Relaxed structures: F-43m GaP(110) on R-3m Sr3V2O8(01-12)

2 cells of GaP(110) on 1 of Sr3V2O8(01-12), with [001] along [2-1-10]; the film is strained by +2.6% and −3.1% in the plane and −0.3% along its normal. The learned potential PET-MAD placed the film on the substrate, for up to three pairs of terminations. DFT then relaxed up to 6 Å on each side of the interface, with the rest of the substrate held and the rest of the film rigid, and the same atoms of each slab alone.

The interface (20 Ga, 40 O, 20 P, 15 Sr and 10 V atoms), relaxed in r2SCAN+rVV10:
105
Lattice="5.5787 0 0 0 7.4446 0 0 0 53.76" pbc="T T F"
O 2.357 3.592 6.556
Sr 0.085 2.872 7.204
O 2.166 6.242 7.326
V 2.667 4.714 7.781
O 4.34 4.606 8.332
O 4.301 1.289 8.598
O 1.394 1.445 8.717
Sr 0.251 6.611 8.91
O 1.555 4.329 9.074
V 2.867 1.159 9.531
O 2.736 7.092 10.308
Sr 0.032 2.866 10.555
O 2.986 2.357 10.754
O 5.513 5.377 11.096
Sr 2.804 4.875 11.338
O 0.037 0.682 11.569
V 0 6.603 12.295
O 1.395 3.368 12.953
O 4.183 3.368 12.953
Sr 2.789 1.174 13.114
O 1.395 6.424 13.274
O 4.183 6.424 13.274
V 0 3.189 13.933
O 0 1.658 14.668
Sr 2.789 4.953 14.873
O 0 4.414 15.133
O 2.789 0.024 15.451
Sr 0 6.93 15.71
O 2.789 2.78 15.916
V 2.789 1.248 16.651
O 1.394 5.458 17.309
O 4.185 5.458 17.309
Sr 0 3.264 17.47
O 1.394 1.07 17.63
O 4.185 1.07 17.63
V 2.789 5.28 18.289
O 2.789 3.748 19.023
Sr 0 7.043 19.229
O 2.789 6.504 19.488
O 0 2.114 19.807
Sr 2.789 1.576 20.066
O 0 4.87 20.271
V 0 3.339 21.006
O 1.395 0.104 21.665
O 4.183 0.104 21.665
Sr 2.789 5.354 21.825
O 1.395 3.16 21.986
O 4.183 3.16 21.986
V 0 7.37 22.644
O 5.559 5.819 23.307
Sr 2.788 1.663 23.604
O 0.014 1.119 23.885
O 2.753 4.158 24.14
Sr 5.575 3.67 24.367
O 2.742 6.919 24.569
V 2.743 5.4 25.325
O 4.125 2.11 26.038
O 1.288 5.21 26.191
O 4.195 5.25 26.202
Sr 5.523 7.382 26.201
O 1.389 2.09 26.263
V 2.847 1.956 27.161
Sr 5.468 3.788 27.689
O 3.05 0.439 27.956
O 3.066 3.277 28.247
P 0.963 5.657 29.659
Ga 2.293 0.097 29.795
P 0.788 1.848 29.771
Ga 2.203 3.689 30.012
P 3.753 0.015 31.641
Ga 5.225 5.641 31.612
Ga 5.151 1.862 31.73
P 3.799 3.766 31.696
Ga 2.382 0.012 33.578
P 0.981 1.886 33.606
Ga 2.382 3.766 33.596
P 0.953 5.613 33.583
P 3.758 0.027 35.504
Ga 5.172 1.888 35.504
P 3.758 3.75 35.504
Ga 5.172 5.61 35.504
Ga 2.382 0.027 37.419
P 0.968 1.889 37.419
Ga 2.382 3.749 37.419
P 0.968 5.611 37.419
P 3.758 0.027 39.334
Ga 5.172 1.888 39.334
P 3.758 3.75 39.334
Ga 5.172 5.61 39.334
Ga 2.382 0.027 41.249
P 0.968 1.889 41.249
Ga 2.382 3.749 41.249
P 0.968 5.611 41.249
Ga 5.159 1.887 43.138
Ga 5.159 5.61 43.138
P 3.734 0.026 43.177
P 3.734 3.749 43.177
Ga 2.384 0.023 45.149
P 0.971 1.884 45.061
Ga 2.384 3.745 45.149
P 0.971 5.607 45.061
Ga 4.786 1.881 46.567
Ga 4.786 5.604 46.567
P 3.608 0.02 47.183
P 3.608 3.742 47.183

The strained slab of F-43m GaP(110) alone (20 Ga and 20 P atoms), relaxed in r2SCAN+rVV10:
40
Lattice="5.5787 0 0 0 7.4446 0 0 0 30.72" pbc="T T F"
P 0.826 1.857 6.552
P 0.825 5.58 6.553
Ga 2.002 3.719 7.169
Ga 2.001 7.44 7.17
Ga 5.18 1.861 8.587
Ga 5.178 5.583 8.588
P 3.764 0 8.677
P 3.765 3.722 8.677
Ga 2.372 0.002 10.599
P 0.948 1.864 10.561
Ga 2.373 3.725 10.599
P 0.947 5.586 10.561
P 3.761 0.004 12.489
Ga 5.175 1.864 12.489
P 3.761 3.726 12.489
Ga 5.175 5.586 12.489
Ga 2.386 0.003 14.404
P 0.972 1.865 14.404
Ga 2.386 3.725 14.404
P 0.972 5.587 14.404
P 3.761 0.004 16.319
Ga 5.175 1.864 16.319
P 3.761 3.726 16.319
Ga 5.175 5.586 16.319
Ga 2.386 0.003 18.233
P 0.972 1.865 18.233
Ga 2.386 3.725 18.233
P 0.972 5.587 18.233
Ga 5.162 1.864 20.123
Ga 5.162 5.586 20.123
P 3.738 0.003 20.162
P 3.738 3.725 20.162
P 0.974 1.861 22.046
P 0.974 5.583 22.046
Ga 2.388 -0.001 22.134
Ga 2.388 3.722 22.134
Ga 4.79 1.857 23.552
Ga 4.79 5.58 23.552
P 3.612 3.718 24.168
P 3.612 7.44 24.168
